Relaxed surfaces of SrCu2Si2 (I4/mmm)

Miller indices refer to the conventional cell with roughly a = 4.2 Å, c = 10.0 Å. A slab's termination, or an adsorbate's site, needn't be the most stable one. Unless it was free, the lattice is the bulk crystal's, which may come from another functional.

A (103) slab (6 Cu, 6 Si and 3 Sr atoms), relaxed in RPBE:
15
Lattice="4.2483 0 0 -2.1241 8.1075 0 0 0 21.9662" pbc="T T F"
Cu 2.121 1.588 8.077
Sr 2.122 4.957 8.259
Si -0.004 7.32 8.301
Cu -0.004 0.154 8.714
Si -0.003 2.549 8.679
Cu 0.001 6.228 10.468
Si -0.001 3.86 10.728
Sr 2.124 1.429 10.983
Si 2.126 7.106 11.238
Cu 2.123 4.738 11.498
Si 0.003 0.31 13.287
Cu 0.004 2.704 13.252
Si 2.128 3.646 13.665
Sr 0.002 6.01 13.707
Cu 2.127 1.271 13.889

A (103) slab with N added as an adsorbate (12 Cu, 1 N, 12 Si and 6 Sr atoms), relaxed in RPBE with the first 16 atoms held:
31
Lattice="2.1241 8.1075 0 -8.4965 0 0 0 0 21.9662" pbc="T T F"
Cu -6.375 1.588 6.827
Cu -2.127 1.588 6.827
Sr -6.374 4.957 7.009
Sr -2.126 4.957 7.009
Si -4.252 7.32 7.051
Si -0.004 7.32 7.051
Si -4.251 2.549 7.429
Si -0.003 2.549 7.429
Cu -4.252 0.154 7.464
Cu -0.004 0.154 7.464
Cu -4.247 6.228 9.218
Cu 0.001 6.228 9.218
Si -4.25 3.86 9.478
Si -0.001 3.86 9.478
Sr -6.372 1.429 9.733
Sr -2.124 1.429 9.733
Si -2.126 7.148 9.943
Si -6.366 7.105 10.043
Cu -2.122 4.742 10.208
Cu -6.377 4.757 10.273
Cu -4.274 2.803 11.783
Cu 0.016 2.792 11.812
Si -4.26 0.42 11.938
Si 0.013 0.403 12.042
Si -6.373 3.716 12.441
Si -2.141 3.658 12.54
Cu -2.131 1.299 12.627
Sr -4.193 6.099 12.647
Cu -6.366 1.359 12.658
Sr -0.055 6.1 12.664
N -2.111 5.047 13.435

A (103) slab with N added as an adsorbate (12 Cu, 1 N, 12 Si and 6 Sr atoms), relaxed in RPBE with the first 16 atoms held:
31
Lattice="2.1241 8.1075 0 -8.4965 0 0 0 0 21.9662" pbc="T T F"
Cu -6.375 1.588 6.827
Cu -2.127 1.588 6.827
Sr -6.374 4.957 7.009
Sr -2.126 4.957 7.009
Si -4.252 7.32 7.051
Si -0.004 7.32 7.051
Si -4.251 2.549 7.429
Si -0.003 2.549 7.429
Cu -4.252 0.154 7.464
Cu -0.004 0.154 7.464
Cu -4.247 6.228 9.218
Cu 0.001 6.228 9.218
Si -4.25 3.86 9.478
Si -0.001 3.86 9.478
Sr -6.372 1.429 9.733
Sr -2.124 1.429 9.733
Si -6.382 7.169 9.805
Si -2.129 7.097 10.01
Cu -6.362 4.812 10.194
Cu -2.106 4.719 10.308
Cu -0.141 2.869 11.803
Si -4.271 0.306 12.038
Si -0.187 0.488 12
Cu -4.343 2.705 12.021
Si -6.467 3.623 12.291
Si -2.232 3.694 12.517
Sr -4.272 6.035 12.535
Sr 0.022 6.066 12.545
Cu -2.262 1.359 12.635
Cu -6.427 1.252 12.781
N -5.587 7.912 13.201

A (103) slab with N2 added as an adsorbate (12 Cu, 2 N, 12 Si and 6 Sr atoms), relaxed in RPBE with the first 16 atoms held:
32
Lattice="2.1241 8.1075 0 -8.4965 0 0 0 0 21.9662" pbc="T T F"
Cu -6.375 1.588 6.827
Cu -2.127 1.588 6.827
Sr -6.374 4.957 7.009
Sr -2.126 4.957 7.009
Si -4.252 7.32 7.051
Si -0.004 7.32 7.051
Si -4.251 2.549 7.429
Si -0.003 2.549 7.429
Cu -4.252 0.154 7.464
Cu -0.004 0.154 7.464
Cu -4.247 6.228 9.218
Cu 0.001 6.228 9.218
Si -4.25 3.86 9.478
Si -0.001 3.86 9.478
Sr -6.372 1.429 9.733
Sr -2.124 1.429 9.733
Si -6.37 7.106 10
Si -2.123 7.104 10.001
Cu -6.371 4.74 10.255
Cu -2.127 4.739 10.258
Si -4.247 0.299 12.046
Si 0.002 0.296 12.047
Cu -4.246 2.701 11.993
Cu 0.002 2.696 12.002
Si -6.371 3.636 12.408
Si -2.12 3.634 12.411
Sr -4.247 6.007 12.505
Sr 0.001 6.007 12.465
Cu -6.371 1.266 12.638
Cu -2.124 1.263 12.641
N -4.266 5.819 15.525
N -4.269 5.704 16.627

A (103) slab with N2 added as an adsorbate (12 Cu, 2 N, 12 Si and 6 Sr atoms), relaxed in RPBE with the first 16 atoms held:
32
Lattice="2.1241 8.1075 0 -8.4965 0 0 0 0 21.9662" pbc="T T F"
Cu -6.375 1.588 6.827
Cu -2.127 1.588 6.827
Sr -6.374 4.957 7.009
Sr -2.126 4.957 7.009
Si -4.252 7.32 7.051
Si -0.004 7.32 7.051
Si -4.251 2.549 7.429
Si -0.003 2.549 7.429
Cu -4.252 0.154 7.464
Cu -0.004 0.154 7.464
Cu -4.247 6.228 9.218
Cu 0.001 6.228 9.218
Si -4.25 3.86 9.478
Si -0.001 3.86 9.478
Sr -6.372 1.429 9.733
Sr -2.124 1.429 9.733
Si -6.37 7.134 9.953
Si -2.124 7.112 9.974
Cu -6.374 4.769 10.214
Cu -2.122 4.74 10.265
Cu -4.24 2.721 11.93
Cu -0.007 2.718 11.934
Si -4.255 0.32 11.996
Si 0.006 0.317 11.993
Si -6.372 3.648 12.333
Si -2.122 3.645 12.44
Sr -4.247 6.024 12.435
Sr 0.001 6.027 12.453
Cu -2.125 1.273 12.621
Cu -6.371 1.277 12.818
N -6.372 1.151 14.829
N -6.37 1.101 15.945
